Relaxed structures: Cmc21 Bi2GeO5(110) on I-42d ZnGeAs2(110)

2 cells of Bi2GeO5(110) on 2 of ZnGeAs2(110), with [1-10] along [1-10]; the film is strained by +4.2% and −3.7% in the plane and +0.6% along its normal. The learned potential PET-MAD placed the film on the substrate, for up to three pairs of terminations. DFT then relaxed up to 6 Å on each side of the interface, with the rest of the substrate held and the rest of the film rigid, and the same atoms of each slab alone.

The interface (48 As, 32 Bi, 40 Ge, 80 O and 24 Zn atoms), relaxed in r2SCAN+rVV10:
224
Lattice="4.6568 6.5018 0 -9.0777 6.5018 0 0 0 57.6" pbc="T T F"
As -5.522 3.976 6.654
As 1.345 3.976 6.654
As -3.226 7.156 6.888
As 3.641 7.156 6.888
Zn -0.749 3.065 7.427
Zn -2.96 9.567 7.427
Ge -5.356 6.154 7.45
Ge 1.511 6.154 7.45
Zn -4.604 3.311 8.876
Zn 2.263 3.311 8.876
As -2.263 4.05 9.025
Ge -9.039 6.493 8.985
Ge -2.172 6.493 8.985
As -6.753 7.349 9.001
As 0.114 7.349 9.001
As -4.473 10.552 9.025
Ge -1.115 3.236 11.012
As 1.192 4.051 10.988
Zn -5.63 6.501 11.022
Zn 1.238 6.501 11.022
As -3.323 7.297 11.009
As 3.544 7.297 11.009
Ge -3.326 9.738 11.012
As -1.019 10.553 10.988
Zn 0 0 13.007
Ge -4.539 3.251 13.007
Ge 2.328 3.251 13.007
As -2.241 4.062 13.004
Zn -2.21 6.502 13.007
As -6.777 7.317 13.009
As 0.09 7.317 13.009
As -4.452 10.563 13.004
Zn -1.105 3.251 15.006
As -5.672 4.066 15.004
As 1.195 4.066 15.004
Ge -5.644 6.502 15.006
Ge 1.223 6.502 15.006
As -3.347 7.312 15.009
As 3.521 7.312 15.009
Zn -3.316 9.753 15.006
Ge 0 0 17.005
Zn -4.539 3.251 17.005
Zn 2.328 3.251 17.005
As -2.239 4.066 17.008
Ge -2.21 6.502 17.005
As -6.78 7.312 17.003
As 0.087 7.312 17.003
As -4.449 10.568 17.008
As -1.133 0.815 19.002
Ge -1.105 3.251 19.005
As 1.192 4.062 19.007
Zn -5.644 6.502 19.005
Zn 1.223 6.502 19.005
As -3.344 7.317 19.002
Ge -3.316 9.753 19.005
As -1.018 10.563 19.007
Zn 0 0 21.004
Ge -4.539 3.251 21.004
Ge 2.328 3.251 21.004
As -2.241 4.062 21.002
Zn -2.21 6.502 21.004
As -6.777 7.317 21.007
As 0.09 7.317 21.007
As -4.452 10.563 21.002
Zn -1.105 3.251 23.004
As -5.672 4.066 23.001
As 1.195 4.066 23.001
Ge -5.644 6.502 23.004
Ge 1.223 6.502 23.004
As -3.347 7.312 23.006
As 3.521 7.312 23.006
Zn -3.316 9.753 23.004
Zn 2.322 3.292 25.033
As -2.238 4.074 24.968
Ge -2.212 6.522 25.012
As -6.783 7.336 24.975
As 0.095 7.292 25.022
Zn 0.131 9.72 24.988
As -4.442 10.564 25.018
Ge -4.423 12.992 25.017
Ge -1.049 3.184 26.897
Zn -5.62 6.443 26.902
As -3.34 7.348 27.022
As 3.507 7.265 27.034
Ge -3.31 9.807 27.042
As -0.999 10.52 26.987
As 1.215 4.139 27.062
Zn 1.139 6.618 27.14
As -2.338 4.135 28.711
Zn -1.902 6.613 28.85
As -6.898 7.239 28.796
Ge -6.528 9.611 28.846
Ge 0.031 9.677 29.036
Zn 4.518 6.434 29.184
As -4.293 10.464 29.195
As 0.337 7.317 29.331
O -5.356 4.122 30.388
O 1.749 3.581 30.463
O -2.91 6.734 30.544
O -0.942 0.933 30.742
Bi -0.907 3.122 30.779
Bi -5.355 6.241 30.797
O -2.684 2.671 31.861
O -7.182 5.813 31.919
Ge 2.517 3.65 32.03
Ge -2.092 6.983 32.029
Bi 2.034 7.005 32.058
O 3.53 4.991 32.296
O -1.064 5.529 32.386
O -1.266 8.427 32.398
O -5.687 8.628 32.383
Bi -2.829 10.325 32.558
O 1.11 3.706 33.177
O -3.458 6.87 33.269
Bi -3.632 3.953 33.437
Bi -8.149 7.228 33.468
Ge -0.244 4.722 33.777
Ge -4.798 7.899 33.805
O 3.305 7.109 33.957
O -1.285 10.412 34.054
O -1.524 3.704 34.346
O 0.958 8.555 34.305
O -3.557 11.789 34.323
O -6.083 6.984 34.493
O -4.168 9.135 34.831
O 0.336 5.824 34.961
Bi -0.978 7.903 35.149
Bi -5.553 11.183 35.178
Bi -1.954 1.766 35.682
O 0.515 1.356 35.775
O -4.044 4.609 35.791
Bi -6.456 5.032 35.811
O 2.762 6.187 36.665
O -1.777 9.438 36.665
O 0.45 7.77 36.804
O -4.089 11.021 36.804
O 2.162 3.589 36.859
O -2.377 6.84 36.859
Ge 1.386 2.068 37.086
Ge -3.153 5.319 37.086
Bi 0.831 5.63 37.467
Bi -3.708 8.881 37.467
O -1.866 4.184 37.616
O -6.405 7.435 37.616
O 0.23 2.325 38.449
O -4.309 5.576 38.449
Bi -0.135 9.056 38.607
Bi -4.673 12.307 38.607
Ge -1.245 3.19 38.989
Ge -5.783 6.441 38.989
O -2.475 2.011 39.249
O -7.014 5.261 39.249
O 2.233 5.498 39.268
O -2.306 8.749 39.268
O -0.058 7.061 39.408
O -4.597 10.312 39.408
O -0.802 4.256 40.27
O -5.341 7.507 40.27
Bi -2.028 6.445 40.4
Bi -6.567 9.696 40.4
Bi 1.691 6.83 40.889
Bi -2.848 10.08 40.889
O 4.135 6.441 40.997
O -0.403 9.692 40.997
O 1.746 4.768 41.873
O -2.793 8.019 41.873
O -0.566 6.351 42.012
O -5.105 9.602 42.012
O 1.146 2.171 42.067
O -3.393 5.421 42.067
Ge 0.37 0.649 42.294
Ge -4.169 3.9 42.294
Bi -0.185 4.211 42.675
Bi -4.724 7.462 42.675
O -2.882 2.766 42.824
O -7.421 6.017 42.824
O -0.786 0.907 43.656
O -5.325 4.158 43.656
Bi -1.151 7.638 43.814
Bi -5.689 10.889 43.814
Ge -2.261 1.772 44.197
Ge -6.799 5.022 44.197
O 1.217 4.079 44.475
O 1.166 7.094 44.456
O -3.322 7.33 44.475
O -3.373 10.345 44.456
O -1.074 5.642 44.616
O -5.613 8.893 44.616
O -1.818 2.838 45.478
Bi -3.035 5.024 45.548
O -6.357 6.089 45.478
Bi -7.574 8.275 45.548
Bi 0.657 5.35 46.128
Bi -3.882 8.601 46.128
O 2.971 4.764 46.309
O -1.568 8.015 46.309
O -0.376 0.743 46.655
O -4.915 3.994 46.655
O 0.678 3.289 47.042
O -3.861 6.54 47.042
O -1.729 4.814 47.285
O -6.268 8.065 47.285
Ge 3.867 5.747 47.403
Ge -0.672 8.998 47.403
Bi -1.139 2.533 47.785
Bi -5.678 5.783 47.785
O 0.804 8.12 47.851
O -3.735 11.371 47.851
O 2.858 6.233 48.814
O -1.681 9.484 48.814
Bi -2.106 5.896 49.068
Bi -6.644 9.147 49.068
O 0.152 5.665 49.16
Ge 1.253 6.963 49.169
O -4.387 8.916 49.16
Ge -3.286 10.214 49.169
O 0.412 1.593 49.258
O -4.126 4.844 49.258
O -1.817 4.183 50.351
O -6.356 7.433 50.351
O 1.414 8.031 50.526
O -3.125 11.282 50.526
Bi -3.702 3.594 50.879
Bi -8.241 6.845 50.879

The strained slab of Cmc21 Bi2GeO5(110) alone (32 Bi, 16 Ge and 80 O atoms), relaxed in r2SCAN+rVV10:
128
Lattice="4.6568 6.5018 0 -9.0777 6.5018 0 0 0 33.6" pbc="T T F"
Bi -0.797 2.816 6.581
Bi -5.336 6.067 6.581
O 1.311 3.047 6.918
O -3.228 6.298 6.917
O -0.758 0.849 7.114
O -5.296 4.099 7.113
O -2.101 2.823 8.207
O -6.64 6.074 8.206
Ge 2.266 3.547 8.276
O 3.142 5.007 8.298
Ge -2.273 6.797 8.276
O -1.397 8.258 8.298
Bi 2.184 7.062 8.402
Bi -2.354 10.313 8.402
O -1.069 5.506 8.633
O -5.607 8.758 8.634
O 1.018 3.587 9.588
O -3.521 6.838 9.588
Bi -3.498 3.983 9.657
Bi -8.037 7.234 9.657
Ge -0.278 4.708 10.043
Ge -4.817 7.959 10.043
O 3.34 7.047 10.171
O -1.199 10.298 10.171
O 1.029 8.525 10.403
O -3.51 11.775 10.402
O -1.572 3.855 10.805
O -6.111 7.107 10.805
O 0.4 5.866 11.125
O -4.138 9.117 11.125
Bi -0.92 7.871 11.315
Bi -5.459 11.122 11.315
Bi -1.922 1.716 11.908
Bi -6.46 4.967 11.908
O 0.502 1.328 11.963
O -4.036 4.579 11.963
O 2.803 6.155 12.823
O -1.736 9.406 12.823
O 2.204 3.557 13.017
O -2.335 6.808 13.017
O 0.491 7.738 12.962
O -4.048 10.989 12.962
Ge 1.427 2.036 13.244
Ge -3.112 5.287 13.244
Bi 0.872 5.598 13.625
Bi -3.667 8.849 13.625
O -1.825 4.153 13.774
O -6.364 7.404 13.774
O 0.271 2.294 14.607
O -4.268 5.545 14.607
Bi -0.093 9.025 14.765
Bi -4.632 12.276 14.765
Ge -1.203 3.158 15.147
Ge -5.742 6.409 15.147
O -2.434 1.979 15.407
O -6.973 5.23 15.407
O 2.275 5.466 15.426
O -2.264 8.717 15.426
O -0.017 7.029 15.566
O -4.556 10.28 15.566
O -0.761 4.225 16.428
O -5.3 7.475 16.428
Bi -1.987 6.413 16.558
Bi -6.526 9.664 16.558
Bi 1.732 6.798 17.047
Bi -2.807 10.049 17.047
O 4.177 6.41 17.155
O -0.362 9.66 17.155
O 1.787 4.737 18.031
O -2.752 7.987 18.031
O 1.187 2.139 18.225
O -3.351 5.39 18.225
O -0.525 6.319 18.17
O -5.064 9.57 18.17
Ge 0.411 0.618 18.452
Ge -4.128 3.869 18.452
Bi -0.144 4.18 18.833
Bi -4.683 7.431 18.833
O -2.841 2.734 18.982
O -7.38 5.985 18.982
O -0.745 0.875 19.814
O -5.284 4.126 19.814
Bi -1.109 7.606 19.973
Bi -5.648 10.857 19.973
Ge -2.219 1.74 20.355
Ge -6.758 4.991 20.355
O 1.259 4.047 20.634
O 1.207 7.062 20.614
O -3.28 7.298 20.634
O -3.332 10.313 20.614
O -1.033 5.61 20.774
O -5.572 8.861 20.774
O -1.777 2.806 21.636
O -6.315 6.057 21.636
Bi -2.994 4.992 21.707
Bi -7.533 8.243 21.707
Bi 0.698 5.319 22.286
Bi -3.841 8.569 22.286
O 3.013 4.732 22.467
O -1.526 7.983 22.467
O -0.334 0.712 22.814
O -4.873 3.962 22.814
O 0.719 3.258 23.2
O -3.82 6.509 23.2
O -1.687 4.782 23.443
O -6.226 8.033 23.443
Ge 3.908 5.715 23.561
Ge -0.63 8.966 23.561
Bi -1.098 2.501 23.943
Bi -5.637 5.752 23.943
O 0.845 8.089 24.009
O -3.694 11.34 24.009
O 2.899 6.202 24.972
O -1.64 9.452 24.972
Bi -2.064 5.865 25.226
Bi -6.603 9.116 25.226
O 0.193 5.633 25.318
Ge 1.294 6.931 25.327
O -4.346 8.884 25.318
Ge -3.245 10.182 25.327
O 0.454 1.562 25.416
O -4.085 4.812 25.416
O -1.775 4.151 26.509
O -6.314 7.402 26.509
O 1.455 7.999 26.684
O -3.084 11.25 26.684
Bi -3.661 3.562 27.037
Bi -8.2 6.813 27.037
